Relaxed structures from a DFT study of an adlayer of cod on Ir(111)

They can include metastable forms and reference structures, such as a clean host or a free molecule. Learned potentials proposed many of the starting structures, and made any amorphous part.

A slab (C40H60Ir150), relaxed in rev-vdW-DF2 with the first 100 atoms held:
250
Lattice="13.643 0 0 -6.8215 11.8152 0 0 0 32.5" pbc="T T F"
Ir 1.364 0.788 6
Ir 4.093 0.788 6
Ir 6.821 0.788 6
Ir 9.55 0.788 6
Ir 12.279 0.788 6
Ir 0 3.151 6
Ir 2.729 3.151 6
Ir 5.457 3.151 6
Ir 8.186 3.151 6
Ir 10.914 3.151 6
Ir -1.364 5.514 6
Ir 1.364 5.514 6
Ir 4.093 5.514 6
Ir 6.822 5.514 6
Ir 9.55 5.514 6
Ir -2.729 7.877 6
Ir 0 7.877 6
Ir 2.729 7.877 6
Ir 5.457 7.877 6
Ir 8.186 7.877 6
Ir -4.093 10.24 6
Ir -1.364 10.24 6
Ir 1.364 10.24 6
Ir 4.093 10.24 6
Ir 6.822 10.24 6
Ir 0 0 8.228
Ir 2.729 0 8.228
Ir 5.457 0 8.228
Ir 8.186 0 8.228
Ir 10.914 0 8.228
Ir -1.364 2.363 8.228
Ir 1.364 2.363 8.228
Ir 4.093 2.363 8.228
Ir 6.822 2.363 8.228
Ir 9.55 2.363 8.228
Ir -2.729 4.726 8.228
Ir 0 4.726 8.228
Ir 2.729 4.726 8.228
Ir 5.457 4.726 8.228
Ir 8.186 4.726 8.228
Ir -4.093 7.089 8.228
Ir -1.364 7.089 8.228
Ir 1.364 7.089 8.228
Ir 4.093 7.089 8.228
Ir 6.821 7.089 8.228
Ir -5.457 9.452 8.228
Ir -2.729 9.452 8.228
Ir 0 9.452 8.228
Ir 2.729 9.452 8.228
Ir 5.457 9.452 8.228
Ir 0 1.575 10.456
Ir 2.729 1.575 10.456
Ir 5.457 1.575 10.456
Ir 8.186 1.575 10.456
Ir 10.914 1.575 10.456
Ir -1.364 3.938 10.456
Ir 1.364 3.938 10.456
Ir 4.093 3.938 10.456
Ir 6.822 3.938 10.456
Ir 9.55 3.938 10.456
Ir -2.729 6.301 10.456
Ir 0 6.301 10.456
Ir 2.729 6.301 10.456
Ir 5.457 6.301 10.456
Ir 8.186 6.301 10.456
Ir -4.093 8.665 10.456
Ir -1.364 8.665 10.456
Ir 1.364 8.665 10.456
Ir 4.093 8.665 10.456
Ir 6.821 8.665 10.456
Ir -5.457 11.027 10.456
Ir -2.729 11.027 10.456
Ir 0 11.027 10.456
Ir 2.729 11.027 10.456
Ir 5.457 11.027 10.456
Ir 1.364 0.788 12.684
Ir 4.093 0.788 12.684
Ir 6.821 0.788 12.684
Ir 9.55 0.788 12.684
Ir 12.279 0.788 12.684
Ir 0 3.151 12.684
Ir 2.729 3.151 12.684
Ir 5.457 3.151 12.684
Ir 8.186 3.151 12.684
Ir 10.914 3.151 12.684
Ir -1.364 5.514 12.684
Ir 1.364 5.514 12.684
Ir 4.093 5.514 12.684
Ir 6.822 5.514 12.684
Ir 9.55 5.514 12.684
Ir -2.729 7.877 12.684
Ir 0 7.877 12.684
Ir 2.729 7.877 12.684
Ir 5.457 7.877 12.684
Ir 8.186 7.877 12.684
Ir -4.093 10.24 12.684
Ir -1.364 10.24 12.684
Ir 1.364 10.24 12.684
Ir 4.093 10.24 12.684
Ir 6.822 10.24 12.684
Ir 2.726 0.014 14.902
Ir 5.458 0.013 14.902
Ir 8.193 0.001 14.905
Ir -1.364 2.377 14.902
Ir 1.372 2.364 14.905
Ir 4.091 2.359 14.909
Ir 6.81 2.362 14.913
Ir 9.547 2.377 14.902
Ir -0.011 4.725 14.913
Ir 2.726 4.74 14.902
Ir 5.457 4.74 14.902
Ir 8.193 4.727 14.905
Ir 10.912 4.723 14.909
Ir -4.096 7.103 14.902
Ir -1.364 7.103 14.902
Ir 1.372 7.09 14.905
Ir 4.091 7.085 14.909
Ir 6.81 7.088 14.913
Ir -2.731 9.449 14.909
Ir -5.45 9.453 14.905
Ir -0.011 9.451 14.913
Ir 2.726 9.466 14.902
Ir 5.458 9.466 14.902
Ir 4.091 11.812 14.909
Ir 6.81 11.814 14.913
Ir 10.921 1.582 17.042
Ir 4.099 3.945 17.042
Ir -2.722 6.308 17.042
Ir 4.099 8.671 17.042
Ir -2.722 11.034 17.042
Ir 0.014 1.579 17.07
Ir 8.178 1.58 17.068
Ir 1.356 3.943 17.068
Ir 6.835 3.942 17.07
Ir 0.014 6.305 17.07
Ir 8.178 6.306 17.068
Ir 1.356 8.669 17.068
Ir 6.835 8.668 17.07
Ir -5.465 11.032 17.068
Ir 0.014 11.031 17.07
Ir 2.743 1.592 17.212
Ir 5.447 1.556 17.204
Ir -1.374 3.919 17.204
Ir 9.564 3.955 17.212
Ir 2.743 6.318 17.212
Ir 5.447 6.282 17.204
Ir -1.374 8.645 17.204
Ir -4.079 8.681 17.212
Ir 2.743 11.044 17.212
Ir 5.447 11.008 17.204
C 4.825 1.411 19.27
C 3.388 1.87 19.26
C -1.996 3.773 19.27
C 10.21 4.233 19.26
C 4.824 6.136 19.27
C 3.388 6.597 19.26
C -1.997 8.499 19.27
C -3.434 8.959 19.26
C 4.824 10.861 19.27
C 3.388 11.322 19.26
H 10.171 0.601 19.432
H 3.348 2.964 19.432
H 10.171 5.327 19.432
H 3.349 7.691 19.431
H -3.474 10.053 19.432
H 4.862 0.339 19.533
H 11.683 2.701 19.533
H 4.861 5.064 19.533
H -1.959 7.427 19.533
H 4.86 9.789 19.533
H 12.894 0.788 19.636
H 6.072 3.154 19.634
H -0.749 5.516 19.635
H 6.073 7.878 19.635
H -0.75 10.243 19.635
H 1.36 1.506 19.856
H 8.182 3.87 19.856
H 1.36 6.234 19.856
H 8.182 8.594 19.856
H 1.36 10.96 19.856
H 2.408 0.097 20.048
H 9.229 2.461 20.047
H 2.406 4.825 20.048
H 9.229 7.186 20.047
H 2.406 9.55 20.047
H 6.789 1.616 20.118
C 5.841 2.184 20.115
H -0.032 3.977 20.117
C -0.98 4.546 20.115
H 6.789 6.339 20.118
C 5.841 6.908 20.115
H -0.033 8.705 20.118
C -0.981 9.273 20.115
H 6.789 11.065 20.117
C 5.841 11.633 20.116
C 2.367 1.194 20.179
C 9.189 3.557 20.179
C 2.367 5.921 20.179
C -4.454 8.282 20.179
C 2.367 10.647 20.179
H 11.401 0.865 21.513
H 4.577 3.232 21.51
H -2.242 5.592 21.513
H 4.579 7.956 21.511
H -2.245 10.319 21.511
C 12.207 0.118 21.562
C 5.384 2.486 21.561
C -1.435 4.846 21.561
C 5.385 7.21 21.561
C -1.437 9.574 21.561
C 2.506 1.551 21.684
C 9.328 3.914 21.684
C 2.506 6.279 21.683
C -4.316 8.639 21.684
C 2.506 11.003 21.683
H 9.404 0.287 21.77
H 2.58 2.65 21.77
H 9.404 5.013 21.771
H 2.582 7.378 21.77
H -4.241 9.738 21.771
H 13.049 0.605 22.084
H 6.225 2.975 22.082
H -0.594 5.333 22.084
H 6.227 7.697 22.083
H -0.597 10.063 22.083
H 1.564 1.265 22.18
H 8.386 3.629 22.18
H 1.563 5.995 22.18
H 8.386 8.352 22.18
H 1.563 10.719 22.18
C 4.93 1.284 22.323
C -1.891 3.643 22.323
C 4.929 6.008 22.323
C -1.892 8.371 22.323
C 4.929 10.731 22.323
C 3.654 0.876 22.378
C 10.476 3.237 22.377
C 3.653 5.603 22.378
C -3.167 7.964 22.377
C 3.653 10.326 22.377
H 5.698 0.69 22.831
H -1.123 3.048 22.829
H 5.696 5.413 22.831
H -1.123 7.778 22.83
H 5.696 10.136 22.83
H 10.239 2.326 22.937
H 3.415 4.692 22.938
H -3.403 7.053 22.938
H 3.415 9.415 22.937
H -3.404 11.781 22.938

A slab (C40H60Ir150), relaxed in rev-vdW-DF2 with the first 100 atoms held:
250
Lattice="13.643 0 0 -6.8215 11.8152 0 0 0 32.5" pbc="T T F"
Ir 1.364 0.788 6
Ir 4.093 0.788 6
Ir 6.821 0.788 6
Ir 9.55 0.788 6
Ir 12.279 0.788 6
Ir 0 3.151 6
Ir 2.729 3.151 6
Ir 5.457 3.151 6
Ir 8.186 3.151 6
Ir 10.914 3.151 6
Ir -1.364 5.514 6
Ir 1.364 5.514 6
Ir 4.093 5.514 6
Ir 6.822 5.514 6
Ir 9.55 5.514 6
Ir -2.729 7.877 6
Ir 0 7.877 6
Ir 2.729 7.877 6
Ir 5.457 7.877 6
Ir 8.186 7.877 6
Ir -4.093 10.24 6
Ir -1.364 10.24 6
Ir 1.364 10.24 6
Ir 4.093 10.24 6
Ir 6.822 10.24 6
Ir 0 0 8.228
Ir 2.729 0 8.228
Ir 5.457 0 8.228
Ir 8.186 0 8.228
Ir 10.914 0 8.228
Ir -1.364 2.363 8.228
Ir 1.364 2.363 8.228
Ir 4.093 2.363 8.228
Ir 6.822 2.363 8.228
Ir 9.55 2.363 8.228
Ir -2.729 4.726 8.228
Ir 0 4.726 8.228
Ir 2.729 4.726 8.228
Ir 5.457 4.726 8.228
Ir 8.186 4.726 8.228
Ir -4.093 7.089 8.228
Ir -1.364 7.089 8.228
Ir 1.364 7.089 8.228
Ir 4.093 7.089 8.228
Ir 6.821 7.089 8.228
Ir -5.457 9.452 8.228
Ir -2.729 9.452 8.228
Ir 0 9.452 8.228
Ir 2.729 9.452 8.228
Ir 5.457 9.452 8.228
Ir 0 1.575 10.456
Ir 2.729 1.575 10.456
Ir 5.457 1.575 10.456
Ir 8.186 1.575 10.456
Ir 10.914 1.575 10.456
Ir -1.364 3.938 10.456
Ir 1.364 3.938 10.456
Ir 4.093 3.938 10.456
Ir 6.822 3.938 10.456
Ir 9.55 3.938 10.456
Ir -2.729 6.301 10.456
Ir 0 6.301 10.456
Ir 2.729 6.301 10.456
Ir 5.457 6.301 10.456
Ir 8.186 6.301 10.456
Ir -4.093 8.665 10.456
Ir -1.364 8.665 10.456
Ir 1.364 8.665 10.456
Ir 4.093 8.665 10.456
Ir 6.821 8.665 10.456
Ir -5.457 11.027 10.456
Ir -2.729 11.027 10.456
Ir 0 11.027 10.456
Ir 2.729 11.027 10.456
Ir 5.457 11.027 10.456
Ir 1.364 0.788 12.684
Ir 4.093 0.788 12.684
Ir 6.821 0.788 12.684
Ir 9.55 0.788 12.684
Ir 12.279 0.788 12.684
Ir 0 3.151 12.684
Ir 2.729 3.151 12.684
Ir 5.457 3.151 12.684
Ir 8.186 3.151 12.684
Ir 10.914 3.151 12.684
Ir -1.364 5.514 12.684
Ir 1.364 5.514 12.684
Ir 4.093 5.514 12.684
Ir 6.822 5.514 12.684
Ir 9.55 5.514 12.684
Ir -2.729 7.877 12.684
Ir 0 7.877 12.684
Ir 2.729 7.877 12.684
Ir 5.457 7.877 12.684
Ir 8.186 7.877 12.684
Ir -4.093 10.24 12.684
Ir -1.364 10.24 12.684
Ir 1.364 10.24 12.684
Ir 4.093 10.24 12.684
Ir 6.822 10.24 12.684
Ir 0.001 0.001 14.892
Ir 8.18 0.008 14.911
Ir 10.911 0.013 14.904
Ir 1.36 2.376 14.904
Ir 4.093 2.364 14.892
Ir 6.832 2.35 14.907
Ir 9.552 2.35 14.923
Ir 12.273 2.371 14.911
Ir -2.718 4.713 14.907
Ir 0.002 4.713 14.923
Ir 2.722 4.734 14.91
Ir 5.453 4.739 14.904
Ir 8.186 4.727 14.892
Ir -4.097 7.102 14.904
Ir -1.364 7.09 14.892
Ir 1.375 7.077 14.907
Ir 4.095 7.076 14.923
Ir 6.815 7.097 14.911
Ir 5.468 9.44 14.907
Ir 8.188 9.439 14.923
Ir -2.735 9.46 14.911
Ir -0.004 9.465 14.904
Ir 2.729 9.453 14.892
Ir -4.082 11.803 14.907
Ir -1.362 11.802 14.923
Ir 0.016 1.565 17.059
Ir 2.727 1.585 17.063
Ir 5.425 1.595 17.058
Ir 4.109 3.928 17.059
Ir 6.82 3.948 17.063
Ir 9.518 3.958 17.058
Ir -2.731 6.311 17.063
Ir -0.032 6.321 17.058
Ir 8.202 6.291 17.059
Ir -1.348 8.654 17.059
Ir 1.363 8.674 17.063
Ir 4.061 8.684 17.058
Ir -5.489 11.047 17.058
Ir 2.745 11.017 17.059
Ir 5.455 11.037 17.063
Ir 8.158 1.568 17.203
Ir 10.931 1.587 17.194
Ir -1.392 3.931 17.203
Ir 1.381 3.949 17.194
Ir 2.701 6.294 17.203
Ir 5.474 6.313 17.194
Ir -4.076 8.675 17.194
Ir 6.794 8.657 17.203
Ir -2.756 11.02 17.203
Ir 0.017 11.039 17.194
C 7.865 1.045 19.274
C 11.209 2.101 19.263
C -1.684 3.408 19.274
C 1.662 4.462 19.263
C 2.407 5.772 19.274
C 5.751 6.827 19.263
C 6.501 8.134 19.274
C -3.796 9.188 19.263
C -3.049 10.497 19.274
C 0.296 11.552 19.263
H 2.162 0.098 19.59
H 8.891 0.873 19.631
H 10.171 2.255 19.597
H 6.254 2.462 19.588
H -0.658 3.233 19.63
H 0.623 4.612 19.599
H 10.352 4.827 19.59
H 3.434 5.6 19.632
H 4.713 6.981 19.597
H 0.795 7.186 19.589
H 7.528 7.96 19.631
H -4.835 9.339 19.598
H 4.894 9.554 19.589
H -2.023 10.324 19.631
H -0.743 11.704 19.598
H 11.393 0.011 19.784
H 12.928 0.892 19.793
H 1.856 2.373 19.781
H 3.386 3.262 19.791
H 5.935 4.738 19.784
H 7.47 5.619 19.794
H -3.606 7.099 19.782
H -2.074 7.985 19.792
H 0.485 9.463 19.783
H 2.017 10.348 19.793
H 3.753 0.683 20.101
C 11.856 0.973 20.065
C 7.195 2.154 20.085
H 7.845 3.047 20.1
C 2.315 3.336 20.063
C -2.351 4.518 20.085
H -1.699 5.41 20.099
C 6.399 5.699 20.065
C 1.736 6.879 20.086
H 2.386 7.773 20.102
C -3.146 8.062 20.063
C 5.834 9.244 20.085
H 6.486 10.137 20.099
C 0.946 10.426 20.064
C -3.719 11.605 20.086
H 6.033 0.975 21.485
C 6.841 1.724 21.535
H 10.129 3.342 21.488
C 10.939 4.089 21.535
H 0.575 5.697 21.485
C 1.382 6.447 21.535
H 4.67 8.069 21.487
C 5.48 8.816 21.535
H -4.88 10.425 21.486
C -4.073 11.174 21.535
C 11.701 1.126 21.601
C 2.158 3.486 21.599
C 6.243 5.852 21.601
C -3.301 8.212 21.6
C 0.79 10.577 21.6
H 10.626 1.242 21.806
H 1.083 3.593 21.804
H 5.168 5.968 21.805
H -4.377 8.323 21.805
H -0.286 10.688 21.805
H 2.337 0.235 22.065
H 12.003 0.168 22.057
H 2.467 2.529 22.053
H 6.429 2.6 22.064
H 6.544 4.894 22.057
H 10.53 4.967 22.064
H -2.995 7.255 22.054
H 0.968 7.322 22.064
H 1.095 9.62 22.055
H 5.072 9.694 22.064
C 8.019 1.166 22.272
C -1.17 2.236 22.257
C -1.526 3.529 22.271
C 2.923 4.599 22.258
C 2.56 5.891 22.272
C 7.014 6.962 22.258
C 6.658 8.255 22.272
C -2.534 9.324 22.258
C -2.894 10.616 22.272
C 1.557 11.689 22.258
H -0.248 1.947 22.773
H 8.658 1.884 22.797
H -0.885 4.246 22.796
H 3.844 4.314 22.776
H 3.198 6.61 22.799
H 7.936 6.673 22.774
H -1.612 9.038 22.775
H 7.299 8.972 22.797
H -2.255 11.335 22.798
H 2.479 11.402 22.775

A slab (C48H72Ir150), relaxed in rev-vdW-DF2 with the first 100 atoms held:
270
Lattice="13.643 0 0 -6.8215 11.8152 0 0 0 32.5" pbc="T T F"
Ir 1.364 0.788 6
Ir 4.093 0.788 6
Ir 6.821 0.788 6
Ir 9.55 0.788 6
Ir 12.279 0.788 6
Ir 0 3.151 6
Ir 2.729 3.151 6
Ir 5.457 3.151 6
Ir 8.186 3.151 6
Ir 10.914 3.151 6
Ir -1.364 5.514 6
Ir 1.364 5.514 6
Ir 4.093 5.514 6
Ir 6.822 5.514 6
Ir 9.55 5.514 6
Ir -2.729 7.877 6
Ir 0 7.877 6
Ir 2.729 7.877 6
Ir 5.457 7.877 6
Ir 8.186 7.877 6
Ir -4.093 10.24 6
Ir -1.364 10.24 6
Ir 1.364 10.24 6
Ir 4.093 10.24 6
Ir 6.822 10.24 6
Ir 0 0 8.228
Ir 2.729 0 8.228
Ir 5.457 0 8.228
Ir 8.186 0 8.228
Ir 10.914 0 8.228
Ir -1.364 2.363 8.228
Ir 1.364 2.363 8.228
Ir 4.093 2.363 8.228
Ir 6.822 2.363 8.228
Ir 9.55 2.363 8.228
Ir -2.729 4.726 8.228
Ir 0 4.726 8.228
Ir 2.729 4.726 8.228
Ir 5.457 4.726 8.228
Ir 8.186 4.726 8.228
Ir -4.093 7.089 8.228
Ir -1.364 7.089 8.228
Ir 1.364 7.089 8.228
Ir 4.093 7.089 8.228
Ir 6.821 7.089 8.228
Ir -5.457 9.452 8.228
Ir -2.729 9.452 8.228
Ir 0 9.452 8.228
Ir 2.729 9.452 8.228
Ir 5.457 9.452 8.228
Ir 0 1.575 10.456
Ir 2.729 1.575 10.456
Ir 5.457 1.575 10.456
Ir 8.186 1.575 10.456
Ir 10.914 1.575 10.456
Ir -1.364 3.938 10.456
Ir 1.364 3.938 10.456
Ir 4.093 3.938 10.456
Ir 6.822 3.938 10.456
Ir 9.55 3.938 10.456
Ir -2.729 6.301 10.456
Ir 0 6.301 10.456
Ir 2.729 6.301 10.456
Ir 5.457 6.301 10.456
Ir 8.186 6.301 10.456
Ir -4.093 8.665 10.456
Ir -1.364 8.665 10.456
Ir 1.364 8.665 10.456
Ir 4.093 8.665 10.456
Ir 6.821 8.665 10.456
Ir -5.457 11.027 10.456
Ir -2.729 11.027 10.456
Ir 0 11.027 10.456
Ir 2.729 11.027 10.456
Ir 5.457 11.027 10.456
Ir 1.364 0.788 12.684
Ir 4.093 0.788 12.684
Ir 6.821 0.788 12.684
Ir 9.55 0.788 12.684
Ir 12.279 0.788 12.684
Ir 0 3.151 12.684
Ir 2.729 3.151 12.684
Ir 5.457 3.151 12.684
Ir 8.186 3.151 12.684
Ir 10.914 3.151 12.684
Ir -1.364 5.514 12.684
Ir 1.364 5.514 12.684
Ir 4.093 5.514 12.684
Ir 6.822 5.514 12.684
Ir 9.55 5.514 12.684
Ir -2.729 7.877 12.684
Ir 0 7.877 12.684
Ir 2.729 7.877 12.684
Ir 5.457 7.877 12.684
Ir 8.186 7.877 12.684
Ir -4.093 10.24 12.684
Ir -1.364 10.24 12.684
Ir 1.364 10.24 12.684
Ir 4.093 10.24 12.684
Ir 6.822 10.24 12.684
Ir 5.455 0.003 14.902
Ir 8.187 0.02 14.909
Ir 10.915 0.009 14.896
Ir 13.633 0.006 14.91
Ir 1.349 2.367 14.907
Ir 4.105 2.353 14.885
Ir 6.836 2.368 14.914
Ir 9.552 2.369 14.927
Ir 12.274 2.351 14.924
Ir -2.731 4.744 14.915
Ir 0 4.715 14.895
Ir 2.717 4.712 14.896
Ir 5.464 4.727 14.888
Ir 8.198 4.747 14.901
Ir -1.383 7.086 14.91
Ir 1.361 7.095 14.893
Ir 4.09 7.107 14.902
Ir 6.825 7.1 14.907
Ir 2.731 9.447 14.899
Ir 5.439 9.441 14.931
Ir 8.173 9.443 14.909
Ir -2.734 9.471 14.902
Ir -0.004 9.457 14.902
Ir -4.083 11.803 14.896
Ir -4.081 7.077 14.955
Ir 2.709 1.565 17.012
Ir 4.09 3.944 17.043
Ir 0.002 6.28 17.047
Ir 2.706 6.258 17.047
Ir 5.436 6.279 17.048
Ir 2.729 11.005 17.037
Ir 5.486 1.599 17.134
Ir -1.381 3.949 17.053
Ir 6.832 3.967 17.057
Ir 9.546 3.983 17.073
Ir -4.079 8.718 17.069
Ir -1.379 8.697 17.052
Ir 1.35 8.665 17.123
Ir 6.798 8.67 17.149
Ir -5.457 11.02 17.061
Ir -0.007 11.02 17.058
Ir 5.448 11.019 17.071
Ir 10.897 1.53 17.206
Ir -0.009 1.585 17.19
Ir 8.217 1.593 17.195
Ir 1.365 3.912 17.22
Ir 8.147 6.343 17.247
Ir 4.014 8.604 17.292
Ir -2.709 11.104 17.3
Ir -2.686 6.302 17.444
C 5.191 1.452 19.228
C 1.311 3.163 19.24
H 4.103 3.347 19.189
C 6.87 8.23 19.228
C 1.685 8.522 19.204
C 4.132 0.386 19.251
H 3.133 0.868 19.258
C 10.316 1.287 19.258
C 8.821 1.467 19.259
C 0.209 2.142 19.257
C 7.745 7.014 19.292
C 3.185 8.368 19.331
H 2.253 2.604 19.35
H 3.243 6.209 19.444
C -2.04 6.911 19.429
H 1.19 7.564 19.44
H 3.561 10.972 19.421
H -0.762 2.589 19.515
C -2.853 5.746 19.538
H 5.837 7.957 19.466
H 8.304 0.54 19.556
H -0.965 6.709 19.553
H 8.742 7.314 19.642
H -3.357 8.598 19.61
H 0.053 9.882 19.55
H 13.579 0.075 19.702
H 6.126 1.06 19.661
H 10.814 2.147 19.718
H -5.5 9.944 19.666
C 4.857 2.818 19.834
H 7.357 2.916 19.847
H 5.743 3.465 19.774
H 6.16 5.644 19.802
H 9.746 5.896 19.809
H 3.645 9.226 19.843
H 7.771 4.961 19.928
H 0.754 5.159 19.889
H 5.036 11.76 19.935
C 10.767 0.033 19.975
H 9.011 3.475 19.998
H 10.934 3.655 20.046
H -1.177 4.539 20.049
H -1.674 8.927 19.991
C 1.021 9.621 20.018
H 6.417 10.144 20.004
H 1.624 10.534 19.969
H 1.523 0.647 20.116
C 0.459 0.925 20.143
C 8.359 2.6 20.15
C 7.191 5.866 20.135
C 3.523 7.081 20.076
C -2.463 8.178 20.103
C 7.252 9.432 20.077
H -3.358 10.408 20.184
C 1.335 4.296 20.262
C -2.243 4.61 20.294
H 2.372 4.65 20.325
H 4.601 6.993 20.255
H -1.632 10.756 20.426
C -2.636 11.204 20.394
H 3.254 2.458 21.222
H 1.712 6.713 21.206
C 4.279 2.85 21.263
C 2.769 6.926 21.427
H 0.195 8.258 21.445
H 2.372 11.483 21.402
C 3.447 11.717 21.437
C 0.738 9.217 21.484
C -0.015 1.088 21.612
H -0.919 1.721 21.596
H -0.268 3.727 21.57
H 4.2 3.909 21.566
H -3.722 7.314 21.601
C -2.807 7.927 21.591
H 8.408 8.489 21.642
C 7.507 9.109 21.567
H 2.907 0.535 21.701
H 7.682 1.302 21.726
C 8.28 2.23 21.653
C 0.792 3.988 21.68
C 7.208 6.081 21.676
C -2.459 4.836 21.819
C -2.991 11.761 21.794
H 3.169 6.027 21.927
H 0.035 9.953 21.913
H 3.937 10.83 21.867
H 13.299 0.103 21.982
H 10.105 5.034 21.967
H 8.233 6.36 21.978
H 7.679 3.012 22.138
H 7.018 5.098 22.139
H -3.065 8.891 22.056
H 7.728 10.053 22.094
H 0.827 4.944 22.223
C 6.22 7.07 22.232
C 6.356 8.402 22.206
C 5.053 2.075 22.281
H 11.377 3.876 22.315
C 10.426 1.071 22.36
C 9.547 2.079 22.446
C -1.787 7.224 22.434
C 2.82 8.086 22.375
C 1.922 9.08 22.403
H -3.247 10.899 22.434
C 4.875 0.764 22.489
C 1.407 2.935 22.549
C -1.65 5.895 22.524
C 0.999 1.659 22.562
H 5.553 9.027 22.613
H 5.316 6.644 22.678
H 5.813 2.607 22.857
H 11.276 1.07 23.046
H -1.146 7.845 23.066
H 3.631 8.104 23.108
H 5.51 0.253 23.222
H 9.729 2.849 23.199
H -0.901 5.522 23.227
H 2.048 9.863 23.156
H 1.451 0.972 23.283
H 2.184 3.246 23.255
